Relaxed structures from a DFT study of these cases:
- W on Ga's site with added H near the interface of amorphous Al2O3 on amorphous InGaZnO4
- W on Ga's site near the interface of amorphous Al2O3 on amorphous InGaZnO4

They can include metastable forms and reference structures, such as a clean host or a free molecule. Learned potentials proposed many of the starting structures, and made any amorphous part.

A periodic cell (Al52Ga20In20O158Zn20), relaxed in r2SCAN:
270
Lattice="11 0 0 0 11 0 0 0 25.6374" pbc="T T T"
O 7.573 9.461 0.222
O 0.28 9.896 0.236
Ga 8.305 3.734 0.304
In 2.577 3.934 0.49
Zn 6.937 0.23 0.674
Zn 3.545 0.529 0.678
O 5.721 7.17 0.669
In 9.412 9.07 1.042
Ga 5.698 5.283 1.074
O 8.98 5.307 1.093
In 3.591 7.502 1.07
O 1.398 7.701 1.13
O 5.838 3.209 1.175
In 10.957 6.125 1.166
O 3.843 5.373 1.313
O 3.081 2.189 1.649
O 9.084 2.643 1.602
Zn 10.989 2.872 1.624
O 3.35 9.802 1.6
O 0.411 0.951 1.731
Zn 1.472 9.627 1.83
O 0.937 4.443 2.18
O 5.836 0.275 2.36
O 9.642 7.528 2.531
O 8.8 10.58 2.46
Ga 5.812 2.107 2.579
O 6.408 5.534 2.865
Zn 8.458 5.794 2.948
Ga 10.373 0.287 3.079
O 4.321 7.683 3.079
Ga 2.851 2.015 3.444
Zn 8.874 2.863 3.503
O 0.406 9.714 3.483
In 4.279 9.866 3.493
O 1.05 6.699 3.684
O 7.176 2.09 3.826
O 4.606 2.675 3.901
Zn 5.006 4.686 3.976
Ga 1.332 4.861 3.965
Ga 10.739 7.969 3.96
In 7.383 10.905 4.117
O 2.917 0.356 4.177
O 9.398 4.538 4.241
Zn 2.877 7.103 4.225
In 6.058 7.307 4.287
O 1.656 3.002 4.394
O 10.126 1.457 4.475
O 6.036 9.369 4.46
O 3.218 5.182 4.554
O 7.95 6.87 5.009
Zn 1.594 10.174 5.027
O 2.941 8.81 5.091
Ga 5.734 2.428 5.505
O 6.199 4.231 5.543
O 8.762 10.063 5.488
Zn 0.125 2.966 5.674
O 10.677 8.135 5.76
O 6.564 0.873 5.914
O 0.863 4.926 5.893
In 8.361 4.967 5.97
O 5.068 6.822 6.117
In 2.79 4.053 6.355
In 9.773 0.557 6.476
O 4.151 2.384 6.607
In 8.694 8.225 6.59
Zn 0.334 6.561 6.746
O 0.832 10.761 6.719
In 3.856 8.291 6.9
O 9.701 2.654 6.991
Zn 2.718 0.935 7.059
O 1.501 2.558 7.198
O 4.108 10.408 7.227
Zn 5.754 5.418 7.316
O 9.461 6.295 7.378
O 1.752 7.696 7.632
In 6.393 10.805 7.633
O 7.474 4.47 7.802
O 7.058 8.781 7.78
Ga 0.82 9.31 7.897
O 4.011 4.571 8.029
O 8.461 0.418 8.14
In 8.118 2.57 8.524
O 6.111 1.922 8.616
Ga 4.421 2.656 8.552
O 10.137 9.044 8.635
In 0.301 3.065 8.855
Zn 8.618 5.515 9.031
O 4.184 8.339 8.99
O 3.311 1.165 9.072
Ga 3.883 10.245 9.132
O 5.907 6.093 9.318
O 1.962 9.788 9.342
O 10.984 1.119 9.537
O 9.489 3.808 9.648
In 6.301 8.142 9.633
Zn 2.278 7.718 9.67
O 5.692 10.456 9.659
Ga 4.36 5.259 9.803
O 1.757 3.976 10.031
In 9.387 10.93 10.002
Zn 1.681 0.525 10.15
O 8.384 7.035 10.221
Ga 10.029 7.909 10.162
O 4.502 3.455 10.327
O 0.559 6.96 10.427
Zn 6.149 1.226 10.522
O 8.089 1.514 10.563
O 3.326 6.438 10.773
Ga 2.918 3.051 11.259
O 9.774 9.373 11.315
O 2.196 1.441 11.714
In 1.206 5.342 11.664
O 5.898 8.647 11.671
In 9.209 2.821 11.755
O 3.354 9.355 11.824
Zn 7.667 6.269 11.982
Ga 4.298 7.56 11.982
O 5.222 1.216 12.181
O 10.99 3.657 12.266
O 8.128 4.496 12.388
Zn 5 10.323 12.381
O 2.909 4.319 12.559
O 10.12 1.042 12.743
O 5.729 6.448 12.738
Ga 0.939 1.244 13.043
Ga 9.753 8.938 13.129
O 8.295 7.748 13.211
Ga 2.271 9.079 13.323
Zn 4.436 5.031 13.423
O 0.514 8.262 13.429
O 3.241 7.351 13.49
Ga 5.909 2.027 13.648
Ga 6.524 8.137 13.649
O 7.77 2.149 13.727
O 0.548 5.602 13.664
O 1.53 10.728 13.897
O 5.864 3.821 13.97
O 6.145 9.966 14.024
Al 0.062 3.969 14.082
Al 7.733 4.04 14.052
O 1 2.489 14.339
O 9.497 9.933 14.629
Al 0.629 6.978 14.669
In 9.287 1.051 14.78
O 9.425 3.748 14.833
O 7.468 5.543 15.066
O 3.099 9.206 15.118
O 5.291 1.382 15.31
Al 3.638 7.484 15.343
O 5.704 7.554 15.329
O 4.104 5.667 15.372
O 10.194 7.216 15.638
Al 1.93 10.413 15.639
Al 6.143 10.826 15.578
O 1.964 6.752 15.749
O 3.067 3.365 15.846
Al 5.813 5.678 15.848
Al 1.41 2.492 16.088
O 0.657 4.236 16.075
Al 2.457 5.021 16.085
Al 8.632 6.469 16.081
Al 9.817 8.955 16.093
O 7.764 0.284 16.17
O 2.24 0.963 16.314
Al 4.597 2.705 16.385
O 8.184 8.218 16.405
O 0.469 9.635 16.381
O 10.528 1.84 16.471
Al 9.809 3.539 16.666
O 5.742 4.054 16.755
O 5.521 9.733 16.809
Al 6.5 8.192 16.941
O 8.065 2.772 17.229
O 8.934 5.108 17.207
O 3.936 7.641 17.319
O 6.659 6.336 17.399
Al 7.271 4.293 17.619
Al 7.866 1.106 17.737
O 2.723 10.143 17.733
O 4.303 1.887 17.913
O 2.506 5.183 17.861
Al 4.183 9.287 17.857
Al 2.634 1.025 18.145
O 1.533 2.548 18.065
Al 0.984 9.555 18.091
Al 2.716 6.846 18.346
O 10.312 3.479 18.5
Al 10.868 1.754 18.629
Al 1.146 4.273 18.645
O 1.359 7.92 18.583
O 10.172 9.063 18.556
O 6.482 0.502 18.661
O 9.299 0.772 18.725
O 6.723 8.466 18.728
O 0.847 0.176 18.84
O 0.111 5.716 18.911
Al 9.447 5.011 19.214
Al 7.197 6.756 19.155
O 7.463 4.693 19.34
O 8.933 6.8 19.344
Al 10.681 7.41 19.282
Al 5.114 1.485 19.467
O 4.545 9.323 19.648
Al 9.466 10.275 19.649
Al 6.374 9.945 19.792
O 3.332 0.876 19.895
O 3.453 6.711 19.955
O 1.877 4.212 20.349
O 0.429 1.893 20.45
O 5.946 6.358 20.361
O 5.974 2.774 20.461
O 7.984 10.143 20.517
Al 0.958 0.179 20.719
Al 4.84 7.739 20.742
Al 6.153 4.594 20.785
O 5.56 0.326 20.89
O 9.764 4.678 20.949
O 2.058 9.741 20.86
Al 3.749 10.454 20.948
O 0.093 7.456 21.014
Al 2.945 5.446 21.064
O 10.428 10.349 21.086
Al 1.292 2.97 21.476
O 6.193 8.746 21.481
O 4.375 4.551 21.647
Al 6.589 1.631 21.816
Al 0.051 5.756 21.809
Al 1.658 8.147 21.771
O 3.606 8.213 22.011
Al 7.585 9.587 22.142
O 1.818 6.255 22.159
O 8.257 2.313 22.251
O 7.184 4.826 22.307
Al 8.864 4.16 22.389
O 0.987 0.449 22.54
O 2.688 2.428 22.503
O 0.439 3.951 22.639
O 3.861 10.904 22.767
Al 4.139 3.341 22.916
Al 10.6 10.216 22.871
O 6.99 0.079 23.019
O 9.057 9.053 23
O 5.606 2.366 23.133
O 9.791 5.909 23.102
Al 2.463 0.828 23.307
O 0.763 8.836 23.278
O 5.027 6.419 23.633
Al 4.148 7.891 23.634
Al 6.581 5.736 23.71
Al 5.347 10.809 23.744
Al 9.284 7.436 23.764
Al 8.691 1.689 23.87
O 9.99 0.506 24.195
O 9.309 3.514 24.206
O 7.585 7.14 24.196
Al 0.095 3.923 24.328
O 5.36 9.104 24.259
O 4.059 3.455 24.686
O 2.834 8.036 24.768
O 2.146 0.516 24.971
Al 5.711 2.623 25.023
Al 1.048 8.376 25.01
O 6.7 4.587 25.102
O 5.194 0.788 25.238
O 7.497 1.931 25.186
O 0.996 5.133 25.217
O 10.271 7.643 25.233
Al 6.562 8.199 25.199
O 0.585 2.562 25.338
Al 0.437 0.728 25.495
